Relaxed point defects in BeSnAs2 (I-42d)

Each is one defect in a periodic cell, named by the atoms that it adds and removes. Nearby atoms may have rearranged, and its site needn't be the most stable one. Unless it was free, the lattice is the bulk crystal's, which may come from another functional.

One As vacancy (As23Be12Sn12, charge +1), relaxed in r2SCAN:
47
Lattice="2.8062 -8.4186 -5.6465 2.8062 8.4186 -5.6465 8.4186 -2.8062 5.6465" pbc="T T T"
Be 5.646 -2.848 -8.445
Be 5.373 3.105 -8.207
As 7.051 -1.555 -7.201
As 4.187 1.672 -7.039
As 4.298 -4.038 -6.91
Be 2.868 -2.828 -5.65
Be 8.412 -2.768 -5.727
Sn 5.64 0.002 -5.657
Sn 11.19 -0.011 -5.662
Sn 5.611 5.629 -5.6
Sn 5.613 -5.853 -5.393
As 7.323 -4.195 -4.255
As 9.503 -1.404 -4.253
As 12.913 -4.247 -4.2
As 3.945 -1.408 -4.239
As 7.296 1.419 -4.226
As 3.911 4.188 -4.232
Sn 5.606 -8.157 -3.046
Be 8.465 -5.575 -2.832
Sn 5.647 -2.79 -2.828
Sn 11.201 -2.8 -2.837
Be 2.85 0.004 -2.838
Be 8.418 0.006 -2.847
Sn 5.588 2.801 -2.793
Sn 11.189 2.804 -2.843
Be 8.396 5.626 -2.826
As 9.799 -10.093 -1.436
As 7.048 -6.673 -1.417
As 4.225 -4.468 -1.39
As 9.874 -4.519 -1.399
As 1.433 -1.135 -1.441
As 7.071 -1.124 -1.417
As 4.231 1.07 -1.374
As 9.809 1.112 -1.414
As 7.013 4.508 -1.426
Be 10.968 5.282 -0.27
Be 5.622 -5.613 -0.004
Sn 8.467 -2.813 -0.006
Be 5.674 -0.036 -0.029
Be 11.206 0.001 0
Sn 8.387 2.793 -0.011
As 10.11 -7.022 1.377
As 6.714 -4.173 1.391
As 4.508 -1.361 1.4
As 10.131 -1.4 1.433
As 6.743 1.378 1.437
Sn 8.467 0.017 2.854

One As vacancy (As23Be12Sn12, charge -1), loosely relaxed in r2SCAN:
47
Lattice="2.8062 -8.4186 -5.6465 2.8062 8.4186 -5.6465 8.4186 -2.8062 5.6465" pbc="T T T"
Be 5.665 -2.803 -8.454
Be 5.449 3.042 -8.236
As 4.28 -3.882 -7.067
As 7.084 -1.718 -7.048
As 4.237 1.642 -7.022
Be 2.866 -2.797 -5.697
Sn 11.18 -0.004 -5.669
Be 8.414 -2.86 -5.643
Sn 5.691 -0.062 -5.634
Be 2.832 2.807 -5.639
Sn 5.337 -5.775 -5.437
As 7.286 -4.274 -4.276
As 12.959 -4.194 -4.226
As 3.933 -1.406 -4.229
As 9.518 -1.423 -4.235
As 7.324 1.426 -4.225
As 3.951 4.206 -4.234
Sn 5.308 -8.224 -3.015
Sn 5.675 -2.81 -2.866
Be 8.406 -5.606 -2.83
Sn 11.223 -2.803 -2.834
Be 2.871 0.032 -2.826
Be 8.427 0.002 -2.834
Sn 5.596 2.785 -2.777
As 7.003 -6.761 -1.461
As 9.818 -10.075 -1.449
As 4.259 -4.473 -1.39
As 9.827 -4.506 -1.409
As 1.471 -1.136 -1.432
As 7.019 -1.091 -1.409
As 9.855 1.114 -1.417
As 4.175 1.15 -1.35
As 7.044 4.498 -1.415
Be 11.026 5.353 -0.271
Be 5.677 -5.637 -0.021
Sn 8.443 -2.779 -0.008
Be 5.59 -0.01 -0.02
Sn 8.429 2.799 0.002
Sn 2.873 -2.779 0.071
As 10.171 -7.053 1.361
As 6.742 -4.193 1.4
As 10.13 -1.385 1.429
As 6.725 1.395 1.406
As 4.476 -1.32 1.482
Sn 8.456 -5.621 2.787
Be 5.611 -2.8 2.802
Sn 8.468 0.071 2.837

One Be vacancy (As24Be11Sn12, charge -2), relaxed in r2SCAN:
47
Lattice="2.8062 -8.4186 -5.6465 2.8062 8.4186 -5.6465 8.4186 -2.8062 5.6465" pbc="T T T"
Be 5.582 -2.799 -8.496
As 4.214 -3.935 -7.069
As 7.025 -1.695 -7.068
As 4.214 1.687 -7.063
Be 8.434 -2.801 -5.659
Sn 5.619 -0.01 -5.652
Sn 5.557 -5.638 -5.587
As 3.852 -7.12 -4.3
As 12.982 -4.129 -4.272
As 7.304 -4.197 -4.243
As 3.918 -1.418 -4.243
As 9.554 -1.409 -4.229
As 7.3 1.409 -4.221
As 3.931 4.219 -4.248
Be 2.851 -5.657 -2.862
Sn 5.591 -8.368 -2.842
Be 8.411 -5.616 -2.834
Sn 11.244 -2.854 -2.828
Sn 5.608 -2.815 -2.816
Be 2.787 -0.045 -2.824
Be 8.436 -0.004 -2.829
Sn 5.6 2.819 -2.802
As 9.881 -10.172 -1.356
As 7.024 -6.724 -1.396
As 4.209 -4.519 -1.404
As 9.801 -4.505 -1.394
As 1.356 -1.077 -1.373
As 7.019 -1.11 -1.408
As 4.177 1.121 -1.405
As 9.825 1.131 -1.41
As 7.041 4.498 -1.403
Sn 8.443 -8.458 -0.054
Sn 2.8 -2.772 -0.053
Be 5.625 -5.613 -0.001
Be 11.224 -5.641 -0.017
Sn 8.417 -2.807 0.021
Be 5.596 0.005 -0.013
Be 11.227 0 -0.013
Sn 8.47 2.837 0.06
As 10.112 -7.051 1.398
As 6.729 -4.22 1.434
As 4.488 -1.393 1.418
As 10.103 -1.388 1.427
As 6.719 1.409 1.392
Sn 8.483 -5.603 2.834
Be 5.631 -2.77 2.831
Sn 8.356 -0.018 2.848

One Be vacancy (As24Be11Sn12, charge -1, atomic moments summing to 0.6 μB), loosely relaxed in r2SCAN:
47
Lattice="2.8062 -8.4186 -5.6465 2.8062 8.4186 -5.6465 8.4186 -2.8062 5.6465" pbc="T T T"
Be 5.573 -2.784 -8.483
As 7.015 -1.695 -7.057
As 4.213 1.683 -7.062
As 4.216 -3.928 -7.047
Be 8.429 -2.803 -5.656
Sn 5.575 -5.632 -5.583
Sn 5.613 -0.004 -5.645
Be 8.424 2.789 -5.644
As 3.874 -7.136 -4.311
As 12.971 -4.124 -4.27
As 7.312 -4.2 -4.229
As 3.917 -1.422 -4.232
As 9.549 -1.418 -4.222
As 7.295 1.408 -4.22
As 3.911 4.218 -4.235
Be 2.821 0.028 -2.854
Sn 5.591 -8.377 -2.824
Be 2.842 -5.668 -2.841
Be 8.414 -5.622 -2.825
Sn 11.243 -2.859 -2.817
Sn 5.618 -2.808 -2.812
Be 8.432 -0.002 -2.83
Sn 5.606 2.824 -2.803
Be 8.406 5.595 -2.846
As 1.396 -1.081 -1.459
As 7.031 -6.739 -1.394
As 4.203 -4.51 -1.415
As 9.802 -4.512 -1.389
As 7.025 -1.108 -1.404
As 4.193 1.133 -1.4
As 9.811 1.125 -1.399
As 7.03 4.496 -1.397
Sn 8.462 -8.474 -0.016
Be 11.22 -5.634 -0.005
Sn 2.794 -2.771 0.009
Sn 8.417 -2.81 0.014
Be 5.609 0.007 -0.014
Be 11.231 0.007 -0.022
Sn 8.459 2.843 0.065
As 10.13 -7.049 1.415
As 6.717 -4.228 1.406
As 4.496 -1.376 1.424
As 10.104 -1.372 1.405
As 6.716 1.408 1.4
Sn 8.426 -5.62 2.818
Sn 8.388 0.007 2.834
As 7.057 -1.764 4.2

One Sn vacancy (As24Be12Sn11, charge -4), loosely relaxed in r2SCAN:
47
Lattice="2.8062 -8.4186 -5.6465 2.8062 8.4186 -5.6465 8.4186 -2.8062 5.6465" pbc="T T T"
Be 5.713 -2.794 -8.422
Sn 8.313 -0.111 -8.355
Be 5.534 2.786 -8.425
As 4.222 -3.91 -7.042
As 6.872 -1.611 -6.887
As 4.355 1.607 -6.907
Be 8.356 -2.802 -5.72
Be 2.881 2.802 -5.728
Sn 5.621 -5.634 -5.636
Be 2.823 -2.738 -5.614
Sn 11.2 -0.001 -5.619
Be 8.393 2.738 -5.612
Sn 5.624 5.588 -5.638
Be 2.807 8.402 -5.635
As 4.034 -1.268 -4.401
As 7.197 1.275 -4.391
As 3.919 -7.033 -4.206
As 7.281 -4.19 -4.217
As 12.92 -4.202 -4.184
As 9.514 -1.448 -4.239
As 3.927 4.182 -4.223
Sn 5.492 -2.726 -2.911
Be 2.844 -0.08 -2.907
Be 8.391 0.064 -2.917
Sn 5.715 2.731 -2.927
Be 8.414 -5.613 -2.835
Be 8.403 5.605 -2.84
Sn 11.305 -2.682 -2.726
As 7.014 -1.11 -1.46
As 9.81 -10.115 -1.406
As 7.003 -6.748 -1.433
As 4.223 -4.509 -1.41
As 9.832 -4.483 -1.431
As 1.419 -1.112 -1.409
As 4.214 1.118 -1.448
As 9.825 1.1 -1.412
As 6.985 4.501 -1.413
Sn 8.41 -2.794 -0.017
Be 5.617 -0.004 -0.041
Sn 8.441 2.839 -0.016
As 10.126 -6.986 1.394
As 6.716 -4.228 1.398
As 4.485 -1.372 1.415
As 10.13 -1.391 1.392
As 6.742 1.401 1.398
Sn 8.421 -5.613 2.824
Sn 8.439 -0.002 2.832

One Sn vacancy (As24Be12Sn11, charge -2, atomic moments summing to 1.1 μB), loosely relaxed in r2SCAN:
47
Lattice="2.8062 -8.4186 -5.6465 2.8062 8.4186 -5.6465 8.4186 -2.8062 5.6465" pbc="T T T"
Be 5.598 2.806 -8.465
Be 5.641 -2.783 -8.421
Sn 8.37 -0.046 -8.412
As 4.203 -3.914 -7.033
As 6.973 -1.649 -6.959
As 4.286 1.725 -6.989
Sn 5.627 -5.622 -5.646
Be 8.385 -2.81 -5.631
Be 2.836 -2.735 -5.597
Sn 11.219 0 -5.624
Be 2.83 2.789 -5.628
Sn 5.618 5.59 -5.645
Be 2.807 8.403 -5.648
As 4.06 -1.243 -4.43
As 7.29 1.357 -4.341
As 3.922 -7.029 -4.229
As 7.279 -4.196 -4.204
As 12.916 -4.203 -4.206
As 9.54 -1.444 -4.221
As 3.918 4.204 -4.201
Sn 5.499 -2.707 -2.932
Be 2.842 -0.097 -2.909
Be 8.384 -0.004 -2.88
Sn 5.638 2.718 -2.897
Be 8.427 -5.611 -2.838
Sn 11.232 2.8 -2.817
Be 8.39 5.598 -2.837
Sn 11.286 -2.752 -2.731
As 9.802 -10.126 -1.406
As 7.027 -6.735 -1.429
As 4.23 -4.482 -1.434
As 9.83 -4.502 -1.408
As 1.417 -1.12 -1.409
As 6.999 -1.125 -1.444
As 4.19 1.085 -1.436
As 9.823 1.077 -1.422
As 6.965 4.482 -1.438
Be 5.6 -5.635 -0.037
Sn 8.403 -2.808 -0.019
Be 5.613 -0.007 -0.034
Sn 8.423 2.816 -0.008
As 10.128 -6.988 1.402
As 6.708 -4.235 1.411
As 4.49 -1.39 1.41
As 10.105 -1.416 1.421
As 6.73 1.392 1.401
Sn 8.423 -0.002 2.839

One Sn vacancy (As24Be12Sn11, charge -3, atomic moments summing to 0.5 μB), loosely relaxed in r2SCAN:
47
Lattice="2.8062 -8.4186 -5.6465 2.8062 8.4186 -5.6465 8.4186 -2.8062 5.6465" pbc="T T T"
Be 5.642 -2.797 -8.446
Sn 8.359 -0.052 -8.4
Be 5.576 2.792 -8.44
As 4.203 -3.913 -7.038
As 6.941 -1.673 -6.985
As 4.33 1.633 -6.955
Be 2.869 2.783 -5.66
Sn 5.63 -5.623 -5.647
Be 8.367 -2.796 -5.648
Be 2.824 -2.735 -5.602
Sn 11.214 0 -5.615
Be 8.394 2.741 -5.6
Sn 5.621 5.584 -5.645
Be 2.811 8.404 -5.645
As 4.049 -1.267 -4.419
As 7.193 1.264 -4.398
As 3.921 -7.023 -4.222
As 7.273 -4.191 -4.201
As 12.903 -4.196 -4.206
As 9.518 -1.426 -4.221
As 3.937 4.187 -4.208
Sn 5.489 -2.716 -2.907
Be 2.856 -0.083 -2.907
Be 8.389 0.065 -2.9
Sn 5.711 2.715 -2.924
Be 8.418 -5.613 -2.83
Be 8.397 5.605 -2.831
Sn 11.277 -2.715 -2.74
As 7.007 -1.104 -1.455
As 9.81 -10.118 -1.406
As 7.015 -6.735 -1.413
As 4.235 -4.507 -1.407
As 9.824 -4.487 -1.417
As 1.426 -1.112 -1.411
As 4.211 1.114 -1.446
As 9.839 1.087 -1.41
As 6.958 4.515 -1.417
Sn 8.399 -2.792 -0.017
Be 5.614 0.001 -0.038
Sn 8.429 2.831 -0.023
As 10.129 -6.991 1.406
As 6.713 -4.228 1.409
As 4.489 -1.382 1.411
As 10.122 -1.406 1.406
As 6.735 1.402 1.399
Sn 8.425 -5.613 2.829
Sn 8.433 -0.001 2.828

One Sn vacancy (As24Be12Sn11, charge -1, atomic moments summing to 1.6 μB), relaxed in r2SCAN:
47
Lattice="2.8062 -8.4186 -5.6465 2.8062 8.4186 -5.6465 8.4186 -2.8062 5.6465" pbc="T T T"
Be 5.598 2.789 -8.469
Be 5.651 -2.785 -8.441
Sn 8.355 -0.041 -8.408
As 4.218 -3.923 -7.064
As 6.962 -1.668 -6.96
As 4.263 1.706 -6.985
Be 8.402 2.777 -5.686
Sn 5.616 -5.617 -5.641
Be 8.399 -2.801 -5.636
Sn 11.219 0 -5.642
Be 2.826 2.793 -5.631
Sn 5.62 5.597 -5.643
As 3.939 -1.36 -4.316
As 7.312 1.38 -4.288
As 3.918 -7.03 -4.232
As 7.3 -4.203 -4.224
As 12.933 -4.202 -4.221
As 9.549 -1.434 -4.227
As 3.92 4.205 -4.216
Sn 5.579 -2.752 -2.881
Be 2.838 -0.002 -2.875
Be 8.403 -0.011 -2.867
Sn 5.632 2.755 -2.877
Be 8.422 -5.616 -2.843
Sn 11.29 -2.76 -2.76
Be 8.392 5.606 -2.839
As 9.805 -10.124 -1.411
As 7.022 -6.732 -1.432
As 4.216 -4.49 -1.441
As 9.824 -4.496 -1.431
As 1.431 -1.121 -1.43
As 7.014 -1.114 -1.422
As 4.203 1.109 -1.42
As 9.827 1.089 -1.424
As 6.979 4.498 -1.431
Be 11.241 -5.595 -0.036
Sn 8.413 -2.817 -0.011
Be 0.009 -0.007 -0.017
Be 5.608 -0.006 -0.018
Sn 8.43 2.824 -0.006
As 10.127 -6.999 1.402
As 6.705 -4.23 1.409
As 4.48 -1.388 1.421
As 10.095 -1.391 1.412
As 6.727 1.403 1.394
Sn 8.422 -5.615 2.819
Sn 8.405 0.004 2.831

One interstitial As atom (As25Be12Sn12, charge +1), loosely relaxed in r2SCAN:
49
Lattice="2.8062 -8.4186 -5.6465 2.8062 8.4186 -5.6465 8.4186 -2.8062 5.6465" pbc="T T T"
Be 5.604 -2.88 -8.488
Sn 8.401 -0.022 -8.458
As 4.211 -3.998 -7.077
As 6.972 -1.718 -7.056
As 4.22 1.701 -7.067
Be 2.829 -2.875 -5.68
Be 8.421 -2.77 -5.679
Be 2.839 2.823 -5.668
Sn 5.656 -5.623 -5.619
Sn 5.619 0.008 -5.645
Sn 11.238 -0.004 -5.616
Be 2.846 8.356 -5.594
As 9.205 -6.435 -4.587
As 3.932 -1.448 -4.269
As 3.935 4.206 -4.257
As 3.934 -7.027 -4.231
As 7.343 -4.181 -4.216
As 12.943 -4.227 -4.184
As 9.531 -1.412 -4.222
As 7.324 1.41 -4.233
Sn 5.647 2.852 -2.852
Be 2.813 -5.63 -2.837
Sn 5.57 -2.847 -2.834
Sn 11.234 -2.809 -2.811
Be 2.895 -0.121 -2.816
Be 8.472 0.05 -2.845
Be 8.345 -5.571 -2.718
As 6.998 4.682 -1.559
As 4.209 1.138 -1.492
As 7.006 -6.766 -1.391
As 9.875 -4.576 -1.438
As 4.203 -4.533 -1.398
As 1.443 -1.117 -1.406
As 7.087 -1.142 -1.439
As 9.838 1.174 -1.407
As 9.747 -10.28 -1.287
Sn 8.459 3.061 -0.181
Be 5.523 0.057 -0.08
Be 5.627 -5.626 -0.012
Sn 8.512 -2.901 -0.004
Sn 2.843 -2.803 -0.001
As 7.84 0.14 0.738
As 10.145 -7.023 1.408
As 6.746 -4.212 1.383
As 10.307 -1.539 1.395
As 4.523 -1.319 1.373
Be 5.644 -2.744 2.703
Sn 8.459 -5.6 2.799
Sn 8.622 -0.413 3.101

One interstitial As atom (As25Be12Sn12, charge +3), loosely relaxed in r2SCAN:
49
Lattice="2.8062 -8.4186 -5.6465 2.8062 8.4186 -5.6465 8.4186 -2.8062 5.6465" pbc="T T T"
Be 5.687 -2.761 -8.421
As 4.261 1.677 -7.127
As 4.203 -3.977 -7.023
As 7.007 -1.65 -7.021
Be 2.883 2.746 -5.769
Sn 5.638 -5.634 -5.597
Be 8.362 -2.8 -5.639
Sn 5.598 0.021 -5.619
Sn 11.189 0.031 -5.595
As 12.899 -4.196 -4.28
As 4.167 4.245 -4.26
As 3.897 -7.016 -4.221
As 7.321 -4.217 -4.219
As 3.916 -1.409 -4.237
As 9.522 -1.426 -4.23
As 7.357 1.396 -4.236
Be 2.824 -5.578 -2.863
Be 8.362 -0.089 -2.856
Sn 5.603 -8.383 -2.807
Be 8.411 -5.623 -2.812
Sn 5.613 -2.819 -2.843
Sn 11.185 -2.823 -2.799
Be 2.865 -0.016 -2.819
Sn 5.649 2.666 -2.757
Be 8.39 5.592 -2.844
As 9.746 1.184 -1.472
As 6.876 4.574 -1.488
As 7.015 -6.71 -1.396
As 4.21 -4.507 -1.419
As 9.804 -4.509 -1.393
As 1.401 -1.053 -1.444
As 6.986 -1.112 -1.416
As 4.187 1.068 -1.36
As 9.696 -10.219 -1.292
Sn 2.931 -2.666 -0.12
Sn 8.257 2.923 -0.087
Be 5.624 -5.59 -0.009
Be 11.208 -5.576 -0.002
Sn 8.377 -2.803 -0.036
Be 0.036 0.01 -0.012
Be 5.631 -0.009 0
As 10.128 -6.999 1.405
As 6.714 -4.198 1.413
As 10.095 -1.412 1.443
As 6.724 1.371 1.444
As 10.143 1.353 1.357
As 4.517 -1.356 1.453
Sn 8.454 -5.565 2.79
Sn 8.272 -0.125 2.986

One interstitial As atom (As25Be12Sn12, charge -1), loosely relaxed in r2SCAN:
49
Lattice="2.8062 -8.4186 -5.6465 2.8062 8.4186 -5.6465 8.4186 -2.8062 5.6465" pbc="T T T"
Be 5.654 -2.669 -8.564
Sn 8.713 -0.192 -8.147
As 4.196 -3.665 -7.176
As 4.205 1.759 -7.037
As 6.997 -1.732 -6.946
Sn 5.565 -5.314 -5.678
Be 8.434 -2.795 -5.582
Sn 5.625 0.063 -5.627
As 4.868 -8.325 -4.695
As 3.486 -6.365 -4.611
As 12.95 -4.088 -4.293
As 3.91 -1.326 -4.218
As 9.535 -1.348 -4.227
As 7.286 1.475 -4.206
As 3.91 4.261 -4.233
As 7.324 -4.129 -4.143
Be 8.418 -5.577 -2.801
Sn 5.581 -2.739 -2.771
Sn 11.239 -2.74 -2.824
Be 2.746 0.051 -2.828
Be 8.398 0.051 -2.827
Sn 5.521 2.794 -2.753
Be 8.43 5.509 -2.818
Be 2.752 -5.456 -2.738
As 1.293 -1.14 -1.584
As 4.167 -4.429 -1.369
As 9.794 -4.407 -1.395
As 6.979 -1.014 -1.399
As 9.775 1.16 -1.404
As 6.981 4.525 -1.407
As 7.065 -6.64 -1.328
As 4.027 1.132 -1.231
Sn 8.463 -8.383 0.009
Be 5.558 -5.572 -0.017
Be 11.221 -5.499 -0.026
Sn 2.75 -2.669 0.033
Sn 8.384 -2.708 0.02
Be 11.206 0.076 -0.008
Sn 8.398 2.873 0.03
Be 5.581 0.048 0.056
As 10.114 -6.92 1.407
As 6.675 -4.189 1.364
As 10.102 -1.312 1.424
As 6.69 1.454 1.431
As 4.677 -1.487 1.464
Sn 8.322 -5.613 2.714
Sn 8.416 0.104 2.843
As 6.954 -1.665 4.139
Be 8.369 -2.763 5.511

One interstitial As atom (As25Be12Sn12, charge -3), loosely relaxed in r2SCAN:
49
Lattice="2.8062 -8.4186 -5.6465 2.8062 8.4186 -5.6465 8.4186 -2.8062 5.6465" pbc="T T T"
Be 5.664 -2.832 -8.455
As 4.274 1.754 -7.137
As 4.314 -3.837 -7.005
As 7.024 -1.677 -7.046
Sn 5.686 -5.604 -5.657
Be 8.478 -2.746 -5.675
Be 2.887 2.83 -5.7
Sn 5.609 0.051 -5.64
As 9.159 -6.659 -4.502
As 3.937 -7.041 -4.281
As 3.852 -1.393 -4.292
As 7.342 1.464 -4.26
As 3.935 4.215 -4.26
As 7.415 -4.19 -4.249
As 12.946 -4.249 -4.156
As 9.537 -1.358 -4.218
Sn 5.593 -2.813 -3.012
Be 2.861 -5.602 -2.908
Be 8.38 0.019 -2.852
Sn 5.651 -8.401 -2.829
Be 8.414 -5.535 -2.762
Sn 11.222 -2.807 -2.787
Be 2.776 -0.096 -2.835
Sn 11.144 2.72 -2.825
Sn 5.619 2.827 -2.776
As 6.921 -1.12 -1.588
As 4.225 -4.488 -1.473
As 4.115 1.06 -1.524
As 7.075 4.679 -1.495
As 7.047 -6.696 -1.415
As 9.778 -4.476 -1.386
As 1.344 -1.151 -1.449
As 9.651 -10.337 -1.285
As 9.698 1.065 -1.291
Be 5.611 -5.592 -0.056
Be 11.221 -5.59 -0.063
Be 5.582 0.054 -0.145
Sn 8.451 -8.432 -0.02
Sn 2.826 -2.792 -0.031
Sn 8.353 -2.653 0.024
Sn 8.354 2.932 0.007
Be 11.184 5.526 0.034
As 10.477 -1.625 1.187
As 7.975 -0.072 1.151
As 4.557 -1.329 1.322
As 10.143 -6.989 1.376
As 6.709 -4.226 1.367
Be 5.624 -2.765 2.684
Sn 9.032 -0.584 3.373

One interstitial As atom (As25Be12Sn12, charge +2, atomic moments summing to 0.6 μB), loosely relaxed in r2SCAN:
49
Lattice="2.8062 -8.4186 -5.6465 2.8062 8.4186 -5.6465 8.4186 -2.8062 5.6465" pbc="T T T"
Be 5.641 -2.685 -8.381
As 4.248 1.701 -7.105
As 4.204 -3.953 -7.007
As 7.021 -1.642 -7.008
Sn 5.631 -5.618 -5.601
Be 8.376 -2.805 -5.64
Sn 5.585 0.019 -5.613
Sn 11.189 0.019 -5.615
As 3.898 -7.011 -4.226
As 7.325 -4.215 -4.22
As 12.895 -4.14 -4.242
As 3.908 -1.419 -4.229
As 9.498 -1.403 -4.235
As 7.346 1.383 -4.23
As 4.217 4.252 -4.226
Be 2.814 -5.578 -2.86
Be 8.347 -0.084 -2.853
Sn 5.608 -8.38 -2.815
Be 8.423 -5.628 -2.827
Sn 5.619 -2.817 -2.841
Sn 11.171 -2.779 -2.802
Be 2.822 -0.031 -2.829
Be 8.39 5.591 -2.844
Sn 5.671 2.662 -2.72
As 9.744 1.142 -1.479
As 6.918 4.57 -1.458
As 7.016 -6.704 -1.402
As 4.209 -4.51 -1.425
As 9.811 -4.518 -1.415
As 1.372 -1.072 -1.438
As 6.992 -1.127 -1.403
As 4.161 1.059 -1.365
As 9.722 -10.181 -1.341
Sn 2.928 -2.666 -0.118
Be 11.217 -0.143 -0.127
Sn 8.31 2.91 -0.051
Be 5.606 -5.612 -0.008
Be 11.203 -5.582 -0.004
Sn 8.37 -2.854 -0.022
Be 0.008 0.022 -0.014
Be 5.627 -0.002 -0.003
As 10.318 1.429 1.332
As 10.115 -7.004 1.398
As 6.683 -4.228 1.418
As 10.071 -1.474 1.42
As 4.528 -1.355 1.447
As 6.725 1.378 1.424
Sn 8.423 -5.599 2.791
Sn 8.333 -0.092 2.91

One interstitial Sn atom (As24Be12Sn13, charge +4), loosely relaxed in r2SCAN:
49
Lattice="2.8062 -8.4186 -5.6465 2.8062 8.4186 -5.6465 8.4186 -2.8062 5.6465" pbc="T T T"
Be 5.612 2.786 -8.481
Sn 8.41 0.005 -8.417
Be 5.606 -2.744 -8.337
As 4.204 1.743 -7.056
As 4.197 -3.918 -7.045
As 6.979 -1.641 -6.987
Be 8.339 -2.835 -5.658
Sn 11.246 -0.062 -5.674
Be 2.825 -8.366 -5.601
Sn 5.583 -5.589 -5.61
Sn 5.54 0.015 -5.62
As 9.506 -1.439 -4.299
As 7.324 1.372 -4.286
As 3.936 -7.032 -4.199
As 7.294 -4.22 -4.224
As 3.883 -1.443 -4.234
As 12.839 -4.108 -4.113
As 4.205 4.33 -3.932
Be 8.242 -0.173 -2.999
Be 2.919 0.106 -2.982
Be 8.364 -5.624 -2.818
Sn 5.605 -2.82 -2.842
Sn 11.03 -2.707 -2.661
Sn 5.721 2.569 -2.675
As 9.616 1.14 -1.525
As 6.929 4.562 -1.464
As 7.045 -6.761 -1.385
As 4.26 -4.579 -1.44
As 9.762 -4.547 -1.378
As 1.473 -1.231 -1.378
As 6.981 -1.111 -1.421
As 4.113 1.044 -1.329
Be 11.101 -0.086 -0.091
Sn 11.205 2.65 -0.097
Be 5.658 -5.641 -0.036
Be 11.219 -5.62 -0.033
Sn 8.41 -2.771 -0.03
Be 5.618 0 -0.014
Sn 3.146 -2.82 0.078
Sn 8.15 2.884 0.063
As 10.17 -7.096 1.344
As 6.679 -4.158 1.35
As 10.075 -1.355 1.418
As 4.616 -1.305 1.526
As 6.649 1.353 1.479
Sn 8.406 -5.65 2.508
Be 5.652 -2.819 2.839
Sn 8.4 0.006 2.866
As 7.05 -1.759 4.246

One interstitial Sn atom (As24Be12Sn13, charge +2), loosely relaxed in r2SCAN:
49
Lattice="2.8062 -8.4186 -5.6465 2.8062 8.4186 -5.6465 8.4186 -2.8062 5.6465" pbc="T T T"
Be 5.745 -2.737 -8.416
As 4.255 1.685 -7.113
As 4.238 -3.975 -6.976
As 7.021 -1.615 -7.008
Be 2.883 2.741 -5.758
Sn 5.673 -5.649 -5.595
Be 2.811 -2.796 -5.643
Be 8.362 -2.775 -5.634
Sn 5.59 0.032 -5.62
Sn 11.182 0.021 -5.574
As 12.884 -4.148 -4.259
As 4.121 4.236 -4.292
As 3.919 -7.013 -4.219
As 7.351 -4.218 -4.224
As 3.934 -1.426 -4.229
As 9.503 -1.414 -4.214
As 7.336 1.399 -4.246
Be 8.371 -0.04 -2.851
Sn 5.628 -8.379 -2.806
Be 2.833 -5.589 -2.849
Be 8.452 -5.624 -2.821
Sn 5.648 -2.816 -2.842
Sn 11.186 -2.796 -2.796
Be 2.843 -0.052 -2.816
Sn 5.615 2.716 -2.825
As 6.814 4.644 -1.557
As 9.77 1.166 -1.506
As 7.047 -6.706 -1.401
As 4.242 -4.506 -1.433
As 9.831 -4.52 -1.396
As 1.424 -1.09 -1.404
As 7.016 -1.115 -1.415
As 4.206 1.076 -1.4
As 9.65 -10.288 -1.234
Sn 8.223 3.006 -0.214
Sn 2.937 -2.728 -0.07
Be 5.631 -5.607 -0.016
Sn 8.389 -2.829 -0.029
Be 0.049 -0.003 0.013
Be 5.648 0.007 -0.028
As 10.128 -7.005 1.418
As 6.709 -4.21 1.409
As 10.085 -1.486 1.446
As 4.538 -1.326 1.419
As 6.748 1.372 1.425
Sn 9.874 1.395 1.416
Sn 8.454 -5.565 2.801
Be 5.572 -2.807 2.768
Sn 8.24 -0.226 3.065

One interstitial Sn atom (As24Be12Sn13, charge +3, atomic moments summing to 0.6 μB), loosely relaxed in r2SCAN:
49
Lattice="2.8062 -8.4186 -5.6465 2.8062 8.4186 -5.6465 8.4186 -2.8062 5.6465" pbc="T T T"
Be 5.599 2.785 -8.486
Be 5.615 -2.804 -8.387
Sn 8.41 0 -8.431
As 4.201 -3.926 -7.045
As 6.986 -1.673 -7.023
As 4.2 1.754 -7.04
Be 8.353 -2.823 -5.655
Sn 11.232 -0.05 -5.665
Be 2.826 -8.361 -5.624
Sn 5.599 -5.604 -5.62
Sn 5.564 0.007 -5.649
As 3.903 -1.429 -4.252
As 9.485 -1.409 -4.276
As 7.313 1.38 -4.277
As 3.93 -7.03 -4.207
As 7.303 -4.219 -4.228
As 12.812 -4.098 -4.08
As 4.061 4.14 -4.067
Be 8.281 -0.105 -2.951
Be 2.915 0.074 -2.95
Be 8.371 -5.628 -2.818
Sn 5.611 -2.811 -2.847
Be 8.445 5.588 -2.801
Sn 11.043 -2.679 -2.675
Sn 5.74 2.639 -2.683
As 4.252 -4.572 -1.458
As 9.662 1.116 -1.46
As 9.837 -10.165 -1.401
As 7.032 -6.752 -1.389
As 9.764 -4.53 -1.387
As 1.519 -1.136 -1.442
As 6.993 -1.109 -1.416
As 6.968 4.558 -1.421
As 4.162 1.057 -1.349
Sn 11.211 2.779 -0.105
Be 5.63 -5.645 -0.036
Be 11.22 -5.609 -0.036
Sn 8.395 -2.791 -0.01
Be 5.608 -0.028 -0.004
Be 11.199 -0.046 0.022
Sn 3.073 -2.863 0.067
Sn 8.168 2.865 0.105
As 10.158 -7.077 1.348
As 6.658 -4.18 1.357
As 10.074 -1.393 1.421
As 4.574 -1.354 1.502
As 6.635 1.326 1.484
Sn 8.407 -5.629 2.537
Sn 8.407 -0.008 2.862
